Relaxed structures: R-3m Bi4Se3(0001) on Pm-3m ZrRu(100)

8 cells of Bi4Se3(0001) on 12 of ZrRu(100), with [10-10] along [012]; the film is strained by +5.0% and −4.4% in the plane and +0.2% along its normal. The learned potential PET-MAD placed the film on the substrate, for up to three pairs of terminations. DFT then relaxed up to 6 Å on each side of the interface, with the rest of the substrate held and the rest of the film rigid, and the same atoms of each slab alone.

The interface (32 Bi, 48 Ru, 24 Se and 48 Zr atoms), relaxed in r2SCAN+rVV10:
152
Lattice="3.2541 6.5082 0 -16.2705 6.5082 0 0 0 38.4" pbc="T T F"
Ru -1.629 1.621 6.995
Ru -11.391 4.875 6.995
Ru -8.137 4.875 6.995
Ru -4.883 4.875 6.995
Ru -1.629 4.875 6.995
Ru 1.625 4.875 6.995
Ru -14.645 8.129 6.995
Ru -11.391 8.129 6.995
Ru -8.137 8.129 6.995
Ru -4.883 8.129 6.995
Ru -1.629 8.129 6.995
Ru -11.391 11.383 6.995
Zr -6.509 3.247 8.248
Zr -3.255 3.247 8.248
Zr -0.001 3.247 8.248
Zr -13.018 6.502 8.248
Zr -9.763 6.502 8.248
Zr -6.509 6.502 8.248
Zr -3.255 6.502 8.248
Zr -0.001 6.502 8.248
Zr -13.018 9.756 8.248
Zr -9.763 9.756 8.248
Zr -6.509 9.756 8.248
Zr -13.018 13.01 8.248
Ru -1.628 1.624 9.981
Ru -11.39 4.878 9.981
Ru -8.136 4.878 9.981
Ru -4.882 4.878 9.981
Ru -1.628 4.878 9.981
Ru 1.626 4.878 9.981
Ru -14.644 8.133 9.981
Ru -11.39 8.133 9.981
Ru -8.136 8.133 9.981
Ru -4.882 8.133 9.981
Ru -1.628 8.133 9.981
Ru -11.39 11.387 9.981
Zr 0 0 11.539
Zr -6.508 3.254 11.539
Zr -3.254 3.254 11.539
Zr 0 3.254 11.539
Zr -13.016 6.508 11.539
Zr -9.762 6.508 11.539
Zr -6.508 6.508 11.539
Zr -3.254 6.508 11.539
Zr 0 6.508 11.539
Zr -13.016 9.762 11.539
Zr -9.762 9.762 11.539
Zr -6.508 9.762 11.539
Ru -1.621 1.627 13.213
Ru -11.394 4.878 13.177
Ru -8.137 4.883 13.166
Ru -4.879 4.885 13.168
Ru -1.619 4.882 13.184
Ru 1.628 4.88 13.226
Ru -14.652 8.136 13.206
Ru -11.396 8.135 13.205
Ru -8.141 8.135 13.172
Ru -4.884 8.138 13.17
Ru -1.625 8.137 13.171
Ru -11.398 11.385 13.214
Zr -6.518 3.255 14.769
Zr -3.273 3.265 14.8
Zr -0.018 3.261 14.831
Zr -13.005 6.492 14.777
Zr -9.74 6.495 14.811
Zr -6.507 6.514 14.785
Zr -3.269 6.517 14.787
Zr -0.015 6.521 14.833
Zr 3.248 6.509 14.847
Zr -9.755 9.74 14.828
Zr -13.02 9.757 14.829
Zr -6.499 9.754 14.798
Ru -11.332 4.854 16.343
Ru -1.684 8.173 16.346
Ru -1.697 1.642 16.428
Ru -8.116 4.879 16.355
Ru -4.939 4.904 16.36
Ru -1.714 4.897 16.358
Ru -14.618 8.112 16.424
Ru -11.334 8.126 16.407
Ru -8.072 8.11 16.36
Ru -4.884 8.152 16.369
Ru -11.364 11.35 16.418
Ru 1.604 4.901 16.458
Zr -12.732 6.315 18.001
Zr -6.595 3.328 18.059
Zr -3.486 3.427 18.099
Zr -6.45 6.538 18.108
Zr -3.396 6.588 18.107
Zr -16.151 6.693 18.11
Zr -13.149 9.637 18.074
Zr -0.251 3.408 18.169
Zr -9.466 6.397 18.167
Zr -0.42 6.531 18.15
Zr -9.339 9.655 18.173
Zr -6.383 9.736 18.17
Se -11.31 11.353 19.132
Se -1.874 1.624 19.176
Se -11.272 8.135 19.192
Se 1.599 4.933 19.261
Se -11.196 4.911 19.844
Se -2.006 8.268 19.847
Se -1.82 4.939 19.874
Se -7.887 8.079 19.989
Bi -7.973 4.82 20.56
Bi -4.96 4.958 20.561
Bi -4.877 8.125 20.714
Bi -15.375 8.251 20.727
Bi -12.602 8.512 21.85
Bi -12.864 11.807 22.123
Bi -8.989 9.949 22.382
Bi -0.976 6.754 22.5
Se -10.571 11.998 23.665
Se 1.522 7.098 23.791
Se -6.708 10.335 23.752
Se -1.863 4.63 23.876
Se -10.013 7.886 23.902
Se -2.272 8.718 23.85
Se -14.068 9.595 23.958
Se -6.053 6.29 24.062
Bi -3.111 2.487 25.685
Bi -7.179 4.114 25.685
Bi 0.55 4.927 25.685
Bi -11.247 5.741 25.685
Bi -3.518 6.554 25.685
Bi -15.314 7.368 25.685
Bi -7.586 8.181 25.685
Bi -11.653 9.809 25.685
Se -0.629 2.755 27.175
Se -4.697 4.382 27.175
Se -8.764 6.009 27.175
Se -1.036 6.823 27.175
Se -12.832 7.636 27.175
Se -5.103 8.45 27.175
Se -9.171 10.077 27.175
Se -13.239 11.704 27.175
Bi -2.282 4.638 29.745
Bi -6.35 6.266 29.745
Bi 1.379 7.079 29.745
Bi -10.417 7.893 29.745
Bi -2.689 8.706 29.745
Bi -14.485 9.52 29.745
Bi -6.756 10.333 29.745
Bi -10.824 11.96 29.745
Bi -3.46 2.464 31.49
Bi -7.527 4.091 31.49
Bi 0.201 4.905 31.49
Bi -11.595 5.718 31.49
Bi -3.866 6.532 31.49
Bi -15.663 7.346 31.49
Bi -7.934 8.159 31.49
Bi -12.002 9.786 31.49

The strained slab of R-3m Bi4Se3(0001) alone (32 Bi and 24 Se atoms), relaxed in r2SCAN+rVV10:
56
Lattice="3.2541 6.5082 0 -16.2705 6.5082 0 0 0 24" pbc="T T F"
Se -2.965 2.497 6.494
Se -7.033 4.124 6.494
Se 0.696 4.938 6.493
Se -11.101 5.751 6.494
Se -3.372 6.565 6.493
Se -15.168 7.378 6.493
Se -7.44 8.191 6.494
Se -11.507 9.819 6.494
Bi -0.359 2.773 7.964
Bi -4.427 4.401 7.964
Bi -8.495 6.027 7.964
Bi -0.766 6.841 7.964
Bi -12.562 7.654 7.964
Bi -4.834 8.468 7.964
Bi -8.901 10.095 7.964
Bi -12.969 11.723 7.964
Se -2.045 4.654 9.85
Se -6.112 6.281 9.85
Se 1.617 7.094 9.849
Se -10.18 7.908 9.85
Se -2.451 8.722 9.85
Se -14.247 9.535 9.85
Se -6.519 10.348 9.85
Se -10.586 11.975 9.85
Bi -3.155 2.481 11.678
Bi -7.223 4.108 11.678
Bi 0.506 4.922 11.678
Bi -11.29 5.735 11.678
Bi -3.562 6.549 11.678
Bi -15.358 7.362 11.678
Bi -7.63 8.176 11.678
Bi -11.697 9.803 11.678
Se -0.673 2.75 13.168
Se -4.741 4.377 13.168
Se -8.808 6.004 13.168
Se -1.08 6.817 13.168
Se -12.876 7.631 13.168
Se -5.147 8.444 13.168
Se -9.215 10.071 13.168
Se -13.283 11.698 13.168
Bi -2.326 4.633 15.738
Bi -6.394 6.26 15.738
Bi 1.335 7.074 15.738
Bi -10.461 7.887 15.738
Bi -2.733 8.701 15.738
Bi -14.529 9.514 15.738
Bi -6.8 10.328 15.738
Bi -10.868 11.955 15.738
Bi -3.503 2.459 17.483
Bi -7.571 4.086 17.483
Bi 0.157 4.9 17.483
Bi -11.639 5.713 17.483
Bi -3.91 6.527 17.483
Bi -15.706 7.34 17.483
Bi -7.978 8.154 17.483
Bi -12.046 9.781 17.483

The interface (32 Bi, 48 Ru, 24 Se and 48 Zr atoms), relaxed in r2SCAN+rVV10:
152
Lattice="3.2541 6.5082 0 -16.2705 6.5082 0 0 0 38.4" pbc="T T F"
Zr 0 0.003 7.117
Zr -6.508 3.257 7.117
Zr -3.254 3.257 7.117
Zr 0 3.257 7.117
Zr -13.017 6.511 7.117
Zr -9.763 6.511 7.117
Zr -6.508 6.511 7.117
Zr -3.254 6.511 7.117
Zr 0 6.511 7.117
Zr -13.017 9.765 7.117
Zr -9.763 9.765 7.117
Zr -6.508 9.765 7.117
Ru -1.628 1.625 8.67
Ru -11.39 4.879 8.67
Ru -8.136 4.879 8.67
Ru -4.882 4.879 8.67
Ru -1.628 4.879 8.67
Ru 1.626 4.879 8.67
Ru -14.644 8.133 8.67
Ru -11.39 8.133 8.67
Ru -8.136 8.133 8.67
Ru -4.882 8.133 8.67
Ru -1.628 8.133 8.67
Ru -11.39 11.388 8.67
Zr -6.504 3.257 10.363
Zr -3.25 3.257 10.363
Zr 0.005 3.257 10.363
Zr -16.266 6.511 10.363
Zr -13.012 6.511 10.363
Zr -9.758 6.511 10.363
Zr -6.504 6.511 10.363
Zr -3.25 6.511 10.363
Zr 0.004 6.511 10.363
Zr -13.012 9.765 10.363
Zr -9.758 9.765 10.363
Zr -6.504 9.765 10.363
Ru -1.627 1.627 11.984
Ru -11.389 4.881 11.984
Ru -8.135 4.881 11.984
Ru -4.881 4.881 11.984
Ru -1.627 4.881 11.984
Ru 1.627 4.881 11.984
Ru -14.643 8.135 11.984
Ru -11.389 8.135 11.984
Ru -8.135 8.135 11.984
Ru -4.881 8.135 11.984
Ru -1.627 8.135 11.984
Ru -11.389 11.389 11.984
Zr 0 3.248 13.57
Zr -6.511 3.26 13.575
Zr -3.255 3.254 13.572
Zr -13.019 6.502 13.637
Zr -9.762 6.513 13.639
Zr -6.51 6.517 13.637
Zr -3.257 6.513 13.634
Zr -0.002 6.504 13.636
Zr 3.25 6.498 13.635
Zr -13.016 9.755 13.597
Zr -9.763 9.761 13.6
Zr -6.51 9.768 13.604
Ru -1.632 1.592 15.199
Ru -11.388 4.904 15.238
Ru -8.137 4.91 15.215
Ru -4.885 4.918 15.207
Ru -1.629 4.904 15.202
Ru 1.62 4.886 15.213
Ru -14.647 8.102 15.206
Ru -11.393 8.114 15.231
Ru -8.132 8.134 15.236
Ru -4.884 8.129 15.22
Ru -1.63 8.114 15.204
Ru -11.397 11.387 15.229
Zr -0.02 3.235 16.758
Zr -6.479 3.264 16.766
Zr -3.247 3.257 16.751
Zr -13.038 9.726 16.824
Zr -9.763 9.763 16.837
Zr -6.498 9.803 16.841
Zr -13.066 6.494 16.954
Zr -9.73 6.521 16.961
Zr -6.534 6.534 16.976
Zr -3.243 6.522 16.964
Zr -0.036 6.489 16.979
Zr -13.014 12.986 16.97
Ru -1.658 1.724 18.355
Ru -4.808 1.973 18.396
Ru -1.642 4.55 18.401
Ru -8.022 4.651 18.381
Ru -4.837 4.8 18.373
Ru 1.569 4.754 18.358
Ru -11.392 4.909 18.411
Ru -11.419 8.124 18.384
Ru -4.842 8.245 18.358
Ru -14.734 8.351 18.378
Ru -11.494 11.029 18.445
Ru -8.046 8.504 18.474
Se -6.516 3.205 19.757
Se -0.001 3.225 19.766
Se -3.277 3.306 19.832
Se -9.77 9.766 19.77
Se -15.035 6.45 19.972
Se -7.78 6.537 19.979
Se -1.532 6.506 19.964
Bi -13.097 9.671 20.226
Bi -6.444 9.874 20.229
Se -11.378 6.562 20.281
Bi -5.029 6.538 20.516
Bi 1.652 6.499 20.489
Bi -13.329 5.51 22.092
Bi -5.084 2.141 22.222
Bi -1.349 4.463 22.211
Bi -9.441 7.626 22.213
Se -2.548 2.29 23.648
Se -6.468 3.938 23.718
Se 0.943 4.715 23.692
Se -10.643 5.542 23.689
Se -2.859 6.39 23.707
Se -11.009 9.602 23.688
Se -14.627 7.247 23.76
Se -7.089 7.97 23.788
Bi 0.009 2.567 25.557
Bi -4.059 4.194 25.557
Bi -8.126 5.821 25.557
Bi -0.398 6.634 25.557
Bi -12.194 7.448 25.557
Bi -4.465 8.261 25.557
Bi -8.533 9.889 25.557
Bi -12.601 11.515 25.557
Se -1.577 4.462 27.047
Se -5.644 6.089 27.047
Se 2.084 6.903 27.047
Se -9.712 7.716 27.047
Se -1.983 8.53 27.047
Se -13.779 9.343 27.047
Se -6.051 10.157 27.047
Se -10.118 11.784 27.047
Bi -2.823 2.278 29.617
Bi -6.89 3.905 29.617
Bi 0.838 4.718 29.617
Bi -10.958 5.532 29.617
Bi -3.23 6.346 29.617
Bi -15.026 7.159 29.617
Bi -7.297 7.973 29.617
Bi -11.365 9.6 29.617
Bi -0.34 2.545 31.362
Bi -4.407 4.171 31.362
Bi -8.475 5.798 31.362
Bi -0.746 6.612 31.362
Bi -12.542 7.426 31.362
Bi -4.814 8.239 31.362
Bi -8.881 9.866 31.362
Bi -12.949 11.493 31.362

The interface (32 Bi, 48 Ru, 24 Se and 48 Zr atoms), relaxed in r2SCAN+rVV10:
152
Lattice="3.2541 6.5082 0 -16.2705 6.5082 0 0 0 38.4" pbc="T T F"
Ru -1.629 1.621 6.965
Ru -11.391 4.875 6.965
Ru -8.137 4.875 6.965
Ru -4.883 4.875 6.965
Ru -1.629 4.875 6.965
Ru 1.625 4.875 6.965
Ru -14.645 8.129 6.965
Ru -11.391 8.129 6.965
Ru -8.137 8.129 6.965
Ru -4.883 8.129 6.965
Ru -1.629 8.129 6.965
Ru -11.391 11.383 6.965
Zr -6.509 3.247 8.218
Zr -3.255 3.247 8.218
Zr -0.001 3.247 8.218
Zr -13.018 6.502 8.218
Zr -9.763 6.502 8.218
Zr -6.509 6.502 8.218
Zr -3.255 6.502 8.218
Zr -0.001 6.502 8.218
Zr -13.018 9.756 8.218
Zr -9.763 9.756 8.218
Zr -6.509 9.756 8.218
Zr -13.018 13.01 8.218
Ru -1.628 1.624 9.951
Ru -11.39 4.878 9.951
Ru -8.136 4.878 9.951
Ru -4.882 4.878 9.951
Ru -1.628 4.878 9.951
Ru 1.626 4.878 9.951
Ru -14.644 8.133 9.951
Ru -11.39 8.133 9.951
Ru -8.136 8.133 9.951
Ru -4.882 8.133 9.951
Ru -1.628 8.133 9.951
Ru -11.39 11.387 9.951
Zr 0 0 11.509
Zr -6.508 3.254 11.509
Zr -3.254 3.254 11.509
Zr 0 3.254 11.509
Zr -13.016 6.508 11.509
Zr -9.762 6.508 11.509
Zr -6.508 6.508 11.509
Zr -3.254 6.508 11.509
Zr 0 6.508 11.509
Zr -13.016 9.762 11.509
Zr -9.762 9.762 11.509
Zr -6.508 9.762 11.509
Ru -1.632 1.632 13.167
Ru -11.392 4.881 13.17
Ru -8.142 4.884 13.164
Ru -4.887 4.881 13.165
Ru -1.633 4.881 13.171
Ru 1.619 4.881 13.162
Ru -14.647 8.14 13.164
Ru -11.393 8.133 13.171
Ru -8.142 8.133 13.168
Ru -4.888 8.133 13.164
Ru -1.635 8.137 13.164
Ru -11.394 11.387 13.166
Zr -6.522 3.256 14.784
Zr -3.273 3.261 14.775
Zr -0.016 3.257 14.784
Zr -13.019 6.504 14.766
Zr -9.766 6.503 14.791
Zr -6.518 6.504 14.794
Zr -3.272 6.507 14.785
Zr -0.016 6.509 14.76
Zr 3.243 6.508 14.755
Zr -13.023 9.753 14.775
Zr -9.766 9.755 14.767
Zr -6.513 9.757 14.774
Ru -1.648 1.627 16.415
Ru -11.385 4.867 16.429
Ru -8.13 4.877 16.396
Ru -4.922 4.878 16.414
Ru 1.613 4.868 16.383
Ru -14.653 8.135 16.39
Ru -11.398 8.138 16.434
Ru -8.132 8.125 16.414
Ru -4.893 8.136 16.396
Ru -1.661 8.161 16.396
Ru -11.404 11.397 16.406
Ru -1.657 4.896 16.45
Zr -3.319 3.296 18.045
Zr -12.969 6.486 17.984
Zr 3.2 6.514 17.975
Zr -0.117 6.605 17.98
Zr -9.736 9.736 17.985
Zr -6.46 9.77 18.045
Zr -6.542 3.229 18.108
Zr -0.075 3.293 18.06
Zr -9.69 6.473 18.102
Zr -6.501 6.523 18.128
Zr -3.317 6.523 18.085
Zr -13.034 9.797 18.052
Bi -14.623 7.978 19.955
Bi 1.464 5.117 20.065
Bi -8.213 8.403 20.218
Bi -4.858 4.776 20.291
Bi -8.258 4.92 20.487
Bi -1.641 7.705 20.528
Bi -4.876 8.16 20.559
Bi -11.36 6.173 20.684
Bi -11.354 10.624 20.699
Bi -1.657 2.906 20.795
Bi -2.674 5.331 22.4
Bi 1.264 6.799 22.538
Bi -8.8 10.319 22.514
Bi -11.593 8.297 22.835
Bi -14.606 8.836 22.786
Bi -12.113 12.422 23.127
Se -0.857 5.257 25.321
Se -0.418 1.202 25.425
Se -4.472 2.83 25.396
Se -8.592 4.47 25.396
Se -12.598 6.087 25.373
Se -4.886 6.902 25.403
Se -8.938 8.531 25.402
Se -13.02 10.172 25.43
Bi -1.926 3.103 26.909
Bi -5.994 4.73 26.909
Bi 1.735 5.544 26.909
Bi -10.061 6.357 26.909
Bi -2.333 7.171 26.909
Bi -14.129 7.984 26.909
Bi -6.4 8.798 26.909
Bi -10.468 10.425 26.909
Se 0.549 3.37 28.725
Se -3.518 4.997 28.725
Se -7.586 6.624 28.725
Se 0.142 7.438 28.725
Se -11.654 8.252 28.725
Se -3.925 9.065 28.725
Se -7.993 10.692 28.725
Se -12.06 12.319 28.725
Bi -0.644 1.199 30.626
Bi -4.712 2.827 30.626
Bi -8.78 4.454 30.626
Bi -1.051 5.267 30.626
Bi -12.847 6.081 30.626
Bi -5.119 6.894 30.626
Bi -9.186 8.521 30.626
Bi -13.254 10.148 30.626
Se -2.179 3.098 32.079
Se -6.247 4.725 32.079
Se 1.482 5.539 32.079
Se -10.315 6.352 32.079
Se -2.586 7.166 32.079
Se -14.382 7.979 32.079
Se -6.654 8.793 32.079
Se -10.721 10.42 32.079

The strained slab of R-3m Bi4Se3(0001) alone (32 Bi and 24 Se atoms), relaxed in r2SCAN+rVV10:
56
Lattice="3.2541 6.5082 0 -16.2705 6.5082 0 0 0 24" pbc="T T F"
Bi -2.023 3.009 6.549
Bi -6.091 4.636 6.549
Bi 1.638 5.449 6.549
Bi -10.158 6.263 6.549
Bi -2.43 7.076 6.549
Bi -14.226 7.89 6.549
Bi -6.498 8.704 6.549
Bi -10.565 10.33 6.549
Bi 0.484 3.279 8.263
Bi -3.584 4.907 8.263
Bi -7.651 6.534 8.263
Bi 0.078 7.347 8.262
Bi -11.718 8.16 8.262
Bi -3.991 8.974 8.263
Bi -8.058 10.601 8.262
Bi -12.125 12.228 8.263
Se -0.78 1.094 10.807
Se -4.847 2.721 10.807
Se -8.915 4.348 10.807
Se -1.187 5.161 10.807
Se -12.983 5.975 10.807
Se -5.254 6.788 10.807
Se -9.322 8.415 10.807
Se -13.389 10.042 10.807
Bi -2.315 2.988 12.319
Bi -6.383 4.615 12.319
Bi 1.346 5.428 12.319
Bi -10.45 6.242 12.319
Bi -2.722 7.055 12.319
Bi -14.518 7.869 12.319
Bi -6.79 8.682 12.319
Bi -10.857 10.31 12.319
Se 0.16 3.255 14.135
Se -3.908 4.882 14.135
Se -7.975 6.509 14.135
Se -0.247 7.323 14.135
Se -12.043 8.136 14.135
Se -4.314 8.95 14.135
Se -8.382 10.577 14.135
Se -12.45 12.204 14.135
Bi -1.033 1.084 16.037
Bi -5.101 2.711 16.037
Bi -9.169 4.338 16.037
Bi -1.44 5.152 16.037
Bi -13.236 5.965 16.037
Bi -5.508 6.779 16.037
Bi -9.575 8.406 16.037
Bi -13.643 10.033 16.037
Se -2.568 2.983 17.489
Se -6.636 4.61 17.489
Se 1.092 5.423 17.489
Se -10.704 6.237 17.489
Se -2.975 7.05 17.489
Se -14.771 7.864 17.489
Se -7.043 8.678 17.489
Se -11.11 10.305 17.489
